Relaxed point defects in Zn2TaN3 (Cmc21)

Each is one defect in a periodic cell, named by the atoms that it adds and removes. Nearby atoms may have rearranged, and its site needn't be the most stable one. Unless it was free, the lattice is the bulk crystal's, which may come from another functional.

One interstitial Cd atom (CdN36Ta12Zn24, charge +2), loosely relaxed in r2SCAN:
73
Lattice="-9.7975 0 0 -4.8988 8.5997 0 0 0 -10.7527" pbc="T T T"
Zn -1.653 0.906 -10.732
Zn -6.601 3.737 -10.723
Ta -9.78 3.798 -10.717
Zn -8.057 6.633 -10.689
Zn -3.247 3.701 -10.606
Cd -11.283 6.832 -10.359
N -4.87 0.83 -8.774
N -4.87 6.587 -8.801
N -8.178 0.885 -8.746
N -1.542 0.928 -8.715
N -9.772 3.704 -8.721
N -6.439 3.793 -8.714
N -8.217 6.675 -8.664
N -3.317 3.785 -8.606
N -11.322 6.664 -8.246
Ta -9.747 1.804 -8.123
Zn -6.551 1.885 -8.054
Ta -4.895 4.726 -8.083
Zn -8.065 4.776 -8.058
Zn -3.174 1.869 -8.027
Zn -6.551 7.639 -8.047
Zn -11.461 4.694 -7.946
Ta -9.698 7.631 -7.93
Zn -13.059 7.658 -7.947
N -9.741 1.896 -6.152
N -4.912 4.829 -6.1
N -6.423 1.875 -6.029
N -3.279 1.855 -6.003
N -8.167 4.759 -6.042
N -6.456 7.623 -6.021
N -13.147 7.629 -5.933
N -9.715 7.719 -5.945
N -11.333 4.721 -5.849
Zn -3.312 3.745 -5.469
Ta -9.682 3.761 -5.494
Zn -11.459 6.724 -5.456
Zn -8.065 0.942 -5.374
Ta -4.863 1 -5.351
Zn -6.567 3.758 -5.361
Ta -4.927 6.691 -5.395
Zn -1.635 0.91 -5.346
Zn -8.05 6.626 -5.314
Zn -11.417 4.671 -3.656
N -9.693 3.724 -3.508
N -4.87 0.899 -3.37
N -8.216 1.035 -3.351
N -4.966 6.598 -3.408
N -1.54 0.993 -3.318
N -6.519 3.805 -3.337
N -3.371 3.863 -3.315
N -11.412 6.685 -3.286
N -8.222 6.689 -3.306
Zn -13.155 7.789 -2.848
Ta -9.776 1.91 -2.701
Ta -4.98 4.73 -2.726
Ta -9.766 7.622 -2.733
Zn -6.559 1.924 -2.646
Zn -3.177 1.963 -2.635
Zn -8.127 4.801 -2.626
Zn -6.604 7.697 -2.647
Zn -12.271 5.772 -1.706
N -13.136 7.528 -0.762
N -9.626 7.752 -0.782
N -9.754 1.956 -0.709
N -4.897 4.812 -0.736
N -6.429 1.851 -0.639
N -3.287 1.887 -0.626
N -8.241 4.74 -0.608
N -6.447 7.61 -0.632
N -11.39 4.672 -0.448
Zn -8.075 0.889 -0.009
Ta -4.843 0.976 -0.01
Ta -4.919 6.669 -0.026

One interstitial Cd atom (CdN36Ta12Zn24), loosely relaxed in r2SCAN:
73
Lattice="-9.7975 0 0 -4.8988 8.5997 0 0 0 -10.7527" pbc="T T T"
Zn -6.607 3.845 -10.733
Zn -3.226 3.87 -10.738
Ta -4.904 6.688 -10.74
Zn -8.083 1.122 -10.462
Cd -1.774 1.105 -10.449
N -4.906 0.96 -8.77
N -9.811 3.818 -8.838
N -4.918 6.668 -8.766
N -6.457 3.9 -8.713
N -3.352 3.887 -8.715
N -11.372 6.796 -8.746
N -8.224 6.796 -8.739
N -8.24 1.075 -8.479
N -1.575 1.081 -8.272
Ta -4.9 4.795 -8.071
Zn -11.469 4.851 -8.126
Zn -8.14 4.857 -8.121
Ta -9.797 7.684 -8.104
Zn -6.557 2.031 -7.981
Zn -13.01 7.723 -8.032
Zn -6.592 7.688 -7.977
Zn -3.288 2.049 -7.931
Ta -9.775 2.051 -7.796
N -11.449 4.835 -6.119
N -8.146 4.844 -6.11
N -4.901 4.841 -6.085
N -9.804 7.756 -6.119
N -6.465 1.947 -5.957
N -13.125 7.565 -6.013
N -6.486 7.569 -5.966
N -3.382 1.951 -5.917
N -9.783 1.832 -5.729
Ta -9.798 3.99 -5.636
Zn -7.954 0.79 -5.388
Zn -1.859 0.817 -5.431
Zn -11.448 6.654 -5.364
Zn -8.174 6.661 -5.352
Ta -4.904 6.684 -5.384
Ta -4.932 0.998 -5.35
Zn -6.608 3.848 -5.328
Zn -3.195 3.861 -5.333
Ta -9.805 1.929 -3.716
N -9.796 3.878 -3.55
N -4.943 0.891 -3.378
N -4.898 6.614 -3.395
N -8.215 0.903 -3.263
N -1.611 0.937 -3.251
N -6.477 3.84 -3.307
N -3.334 3.853 -3.319
N -11.32 6.671 -3.349
N -8.272 6.688 -3.34
Zn -6.666 7.594 -2.761
Zn -3.214 1.966 -2.658
Zn -11.416 4.744 -2.689
Ta -4.901 4.742 -2.702
Zn -8.18 4.763 -2.682
Zn -12.909 7.56 -2.737
Ta -9.798 7.629 -2.698
Zn -6.648 1.957 -2.604
Zn -9.729 0.37 -1.579
N -3.497 2.009 -0.678
N -11.391 4.794 -0.665
N -8.21 4.813 -0.658
N -4.902 4.864 -0.72
N -6.417 7.625 -0.683
N -9.808 7.745 -0.72
N -6.515 1.939 -0.595
N -9.697 2.038 -0.633
N -13.184 7.713 -0.628
Ta -9.794 3.864 -0.057
Ta -4.965 1.016 -0.01
Zn -11.472 6.678 -0.005
Zn -8.139 6.686 0.001

One interstitial Cd atom (CdN36Ta12Zn24, charge +1, atomic moments summing to 0.7 μB), loosely relaxed in r2SCAN:
73
Lattice="-9.7975 0 0 -4.8988 8.5997 0 0 0 -10.7527" pbc="T T T"
Zn -8.078 0.914 -10.742
Zn -1.632 0.891 -10.737
Zn -6.606 3.737 -10.72
Ta -9.779 3.807 -10.703
Zn -8.051 6.637 -10.693
Zn -3.238 3.703 -10.627
Cd -11.274 6.863 -10.371
N -4.873 0.838 -8.767
N -4.868 6.586 -8.83
N -8.176 0.91 -8.719
N -1.526 0.925 -8.721
N -9.766 3.707 -8.703
N -6.451 3.793 -8.703
N -8.219 6.678 -8.666
N -3.31 3.778 -8.619
N -11.329 6.668 -8.25
Ta -9.747 1.814 -8.098
Ta -4.893 4.723 -8.107
Zn -6.541 7.632 -8.061
Zn -6.547 1.896 -8.039
Zn -3.164 1.862 -8.046
Zn -11.463 4.698 -7.951
Zn -8.066 4.781 -8.044
Zn -13.068 7.662 -7.963
Ta -9.705 7.634 -7.937
N -9.751 1.903 -6.125
N -4.916 4.818 -6.133
N -3.275 1.825 -6.034
N -6.426 1.891 -6.015
N -8.178 4.758 -6.028
N -6.47 7.618 -6.039
N -9.726 7.72 -5.956
N -11.344 4.723 -5.852
N -13.152 7.643 -5.947
Zn -3.322 3.719 -5.496
Ta -9.7 3.771 -5.471
Zn -11.475 6.723 -5.455
Zn -8.066 0.944 -5.358
Ta -4.864 1.001 -5.358
Ta -4.934 6.682 -5.427
Zn -1.639 0.894 -5.341
Zn -6.564 3.776 -5.326
Zn -8.06 6.629 -5.314
Zn -11.476 4.674 -3.611
N -9.722 3.734 -3.489
N -4.976 6.605 -3.465
N -4.879 0.896 -3.382
N -3.403 3.739 -3.421
N -8.206 1.033 -3.335
N -1.526 0.97 -3.316
N -6.493 3.86 -3.302
N -11.396 6.697 -3.3
N -8.222 6.689 -3.312
Zn -13.16 7.765 -2.841
Ta -9.773 1.908 -2.698
Ta -4.874 4.739 -2.703
Ta -9.766 7.623 -2.736
Zn -6.586 7.667 -2.659
Zn -3.177 1.912 -2.639
Zn -6.551 1.955 -2.648
Zn -8.118 4.807 -2.616
Zn -12.33 5.777 -1.676
N -9.608 7.765 -0.782
N -9.759 1.965 -0.711
N -4.94 4.747 -0.686
N -13.128 7.604 -0.713
N -6.421 1.849 -0.638
N -3.269 1.875 -0.626
N -8.247 4.748 -0.598
N -6.434 7.595 -0.643
N -11.367 4.71 -0.412
Ta -4.891 6.648 -0.067
Ta -4.839 0.981 -0.008
